Relaxed structures: P63/mmc Hf(0001) on I41/amd TiO2(112)

10 cells of Hf(0001) on 3 of TiO2(112), with [1-100] along [11-1]; the film is strained by +0.9% and −1.0% in the plane and +0.0% along its normal. The learned potential PET-MAD placed the film on the substrate, for up to three pairs of terminations. DFT then relaxed up to 6 Å on each side of the interface, with the rest of the substrate held and the rest of the film rigid, and the same atoms of each slab alone.

The interface (Hf50O96Ti48), relaxed in r2SCAN+rVV10:
194
Lattice="0 5.4594 0 -16.0597 0 0 0 0 43.2" pbc="T T F"
O -10.784 2.22 6.737
O -5.431 2.22 6.737
O -0.078 2.22 6.737
O -11.97 4.95 6.738
O -6.616 4.95 6.738
O -1.263 4.95 6.738
Ti -11.832 1.005 7.724
Ti -6.478 1.005 7.724
Ti -1.125 1.005 7.724
Ti -10.923 3.733 7.723
Ti -5.57 3.733 7.723
Ti -0.217 3.733 7.723
O -15.993 0.151 8.717
O -10.64 0.151 8.717
O -5.286 0.151 8.717
O -12.113 2.88 8.718
O -6.76 2.88 8.718
O -1.406 2.88 8.718
O -13.38 0.786 8.979
O -8.027 0.786 8.979
O -2.674 0.786 8.979
O -14.726 3.515 8.98
O -9.373 3.515 8.98
O -4.019 3.515 8.98
Ti -13.465 2.453 10.006
Ti -8.112 2.453 10.006
Ti -2.759 2.453 10.006
Ti -14.641 5.182 10.003
Ti -9.287 5.182 10.003
Ti -3.934 5.182 10.003
O -14.734 1.464 10.971
O -9.381 1.464 10.971
O -4.028 1.464 10.971
O -13.372 4.193 10.973
O -8.019 4.193 10.973
O -2.665 4.193 10.973
O -12.069 2.121 11.356
O -6.716 2.121 11.356
O -1.363 2.121 11.356
O -16.037 4.851 11.355
O -10.683 4.851 11.355
O -5.33 4.851 11.355
Ti -10.707 1.102 12.317
Ti -5.353 1.102 12.317
Ti 0 1.102 12.317
Ti -12.045 3.832 12.317
Ti -6.692 3.832 12.317
Ti -1.338 3.832 12.317
O -12.045 0.102 13.29
O -6.692 0.102 13.29
O -1.338 0.102 13.29
O -10.707 2.831 13.29
O -5.353 2.831 13.29
O 0 2.831 13.29
O -14.721 0.79 13.678
O -9.368 0.79 13.678
O -4.015 0.79 13.678
O -13.383 3.52 13.678
O -8.03 3.52 13.678
O -2.677 3.52 13.678
Ti -14.721 2.519 14.65
Ti -9.368 2.519 14.65
Ti -4.015 2.519 14.65
Ti -13.383 5.249 14.65
Ti -8.03 5.249 14.65
Ti -2.677 5.249 14.65
O -13.383 1.519 15.623
O -8.03 1.519 15.623
O -2.677 1.519 15.623
O -14.721 4.249 15.623
O -9.368 4.249 15.623
O -4.015 4.249 15.623
O -10.707 2.208 16.01
O -5.353 2.208 16.01
O 0 2.208 16.01
O -12.045 4.937 16.01
O -6.692 4.937 16.01
O -1.338 4.937 16.01
Ti -12.045 1.207 16.983
Ti -6.692 1.207 16.983
Ti -1.338 1.207 16.983
Ti -10.707 3.937 16.983
Ti -5.353 3.937 16.983
Ti 0 3.937 16.983
O -10.707 0.207 17.956
O -5.353 0.207 17.956
O 0 0.207 17.956
O -12.045 2.937 17.956
O -6.692 2.937 17.956
O -1.338 2.937 17.956
O -13.383 0.895 18.343
O -8.03 0.895 18.343
O -2.677 0.895 18.343
O -14.721 3.625 18.343
O -9.368 3.625 18.343
O -4.015 3.625 18.343
Ti -13.383 2.625 19.316
Ti -8.03 2.625 19.316
Ti -2.677 2.625 19.316
Ti -14.721 5.354 19.316
Ti -9.368 5.354 19.316
Ti -4.015 5.354 19.316
O -14.711 1.621 20.305
O -3.977 1.62 20.347
O -2.711 4.349 20.343
O -8.038 4.352 20.302
O -9.358 1.596 20.355
O -13.391 4.325 20.354
O -12.043 2.255 20.74
O -6.675 2.297 20.676
O -1.332 2.342 20.668
O -10.707 4.985 20.741
O -0.013 5.024 20.674
O -5.355 5.074 20.674
Ti -5.358 1.343 21.617
Ti -0.008 1.335 21.583
Ti -6.683 4.068 21.582
Ti -1.33 4.067 21.61
Ti -10.72 1.239 21.67
Ti -12.032 3.969 21.669
O -1.303 0.355 22.621
O -5.396 3.088 22.63
O -6.572 0.257 22.72
O -0.119 2.985 22.718
O -12.045 0.217 22.771
O -10.709 2.947 22.772
O -14.788 0.843 22.989
O -7.968 3.575 22.986
O -9.368 0.824 23.11
O -4.022 1.139 23.122
O -13.385 3.553 23.106
O -2.673 3.853 23.105
Ti -2.641 0.094 23.863
Ti -14.792 2.498 23.897
Ti -9.284 2.509 23.894
Ti -4.063 2.842 23.884
Ti -13.47 5.236 23.894
Ti -7.959 5.228 23.897
O -7.615 1.486 25.14
O -15.138 4.223 25.136
O -13.656 1.483 25.25
O -9.101 4.212 25.249
O -2.666 2.258 25.271
O -4.021 4.944 25.255
Hf -5.783 0.484 26.061
Hf -0.905 3.228 26.051
Hf -15.415 0.535 26.343
Hf -7.348 3.254 26.345
Hf -12.174 0.636 26.545
Hf -10.585 3.365 26.543
Hf -9 0.589 26.584
Hf -2.509 0.554 26.631
Hf -13.758 3.322 26.584
Hf -4.201 3.271 26.656
Hf -15.505 2.36 28.838
Hf -7.26 5.084 28.841
Hf -5.855 2.305 28.88
Hf -8.965 2.493 28.938
Hf -0.868 5.038 28.871
Hf -13.801 5.225 28.937
Hf -12.159 2.417 28.991
Hf -2.498 2.458 29.016
Hf -10.607 5.145 28.99
Hf -4.194 5.206 29.012
Hf -15.396 0.559 31.468
Hf -12.184 0.559 31.468
Hf -8.972 0.559 31.468
Hf -5.76 0.559 31.468
Hf -2.548 0.559 31.468
Hf -13.79 3.289 31.468
Hf -10.578 3.289 31.468
Hf -7.366 3.289 31.468
Hf -4.154 3.289 31.468
Hf -0.942 3.289 31.468
Hf -15.397 2.41 34.03
Hf -12.185 2.41 34.03
Hf -8.973 2.41 34.03
Hf -5.761 2.41 34.03
Hf -2.549 2.41 34.03
Hf -13.791 5.14 34.03
Hf -10.579 5.14 34.03
Hf -7.367 5.14 34.03
Hf -4.155 5.14 34.03
Hf -0.943 5.14 34.03
Hf -15.4 0.566 36.45
Hf -12.188 0.566 36.45
Hf -8.976 0.566 36.45
Hf -5.764 0.566 36.45
Hf -2.552 0.566 36.45
Hf -13.794 3.296 36.45
Hf -10.582 3.296 36.45
Hf -7.37 3.296 36.45
Hf -4.158 3.296 36.45
Hf -0.946 3.296 36.45

The strained slab of P63/mmc Hf(0001) alone (Hf50), relaxed in r2SCAN+rVV10:
50
Lattice="0 5.4594 0 -16.0597 0 0 0 0 23.04" pbc="T T F"
Hf -15.387 0.57 6.586
Hf -12.175 0.57 6.586
Hf -8.963 0.57 6.586
Hf -5.751 0.57 6.586
Hf -2.539 0.57 6.586
Hf -13.781 3.299 6.586
Hf -10.569 3.299 6.586
Hf -7.357 3.299 6.586
Hf -4.145 3.299 6.586
Hf -0.933 3.299 6.586
Hf -15.387 2.415 8.948
Hf -12.175 2.415 8.948
Hf -8.963 2.415 8.948
Hf -5.751 2.415 8.948
Hf -2.539 2.415 8.948
Hf -13.781 5.145 8.948
Hf -10.569 5.145 8.948
Hf -7.357 5.145 8.948
Hf -4.145 5.145 8.948
Hf -0.933 5.145 8.948
Hf -15.385 0.56 11.514
Hf -12.173 0.56 11.514
Hf -8.961 0.56 11.514
Hf -5.75 0.56 11.514
Hf -2.538 0.56 11.514
Hf -13.779 3.29 11.514
Hf -10.567 3.29 11.514
Hf -7.355 3.29 11.514
Hf -4.144 3.29 11.514
Hf -0.931 3.29 11.514
Hf -15.386 2.411 14.076
Hf -12.174 2.411 14.076
Hf -8.962 2.411 14.076
Hf -5.75 2.411 14.076
Hf -2.538 2.411 14.076
Hf -13.78 5.141 14.076
Hf -10.568 5.141 14.076
Hf -7.356 5.141 14.076
Hf -4.144 5.141 14.076
Hf -0.932 5.141 14.076
Hf -15.389 0.567 16.496
Hf -12.177 0.567 16.496
Hf -8.965 0.567 16.496
Hf -5.753 0.567 16.496
Hf -2.541 0.567 16.496
Hf -13.783 3.296 16.496
Hf -10.571 3.296 16.496
Hf -7.359 3.296 16.496
Hf -4.147 3.296 16.496
Hf -0.935 3.296 16.496
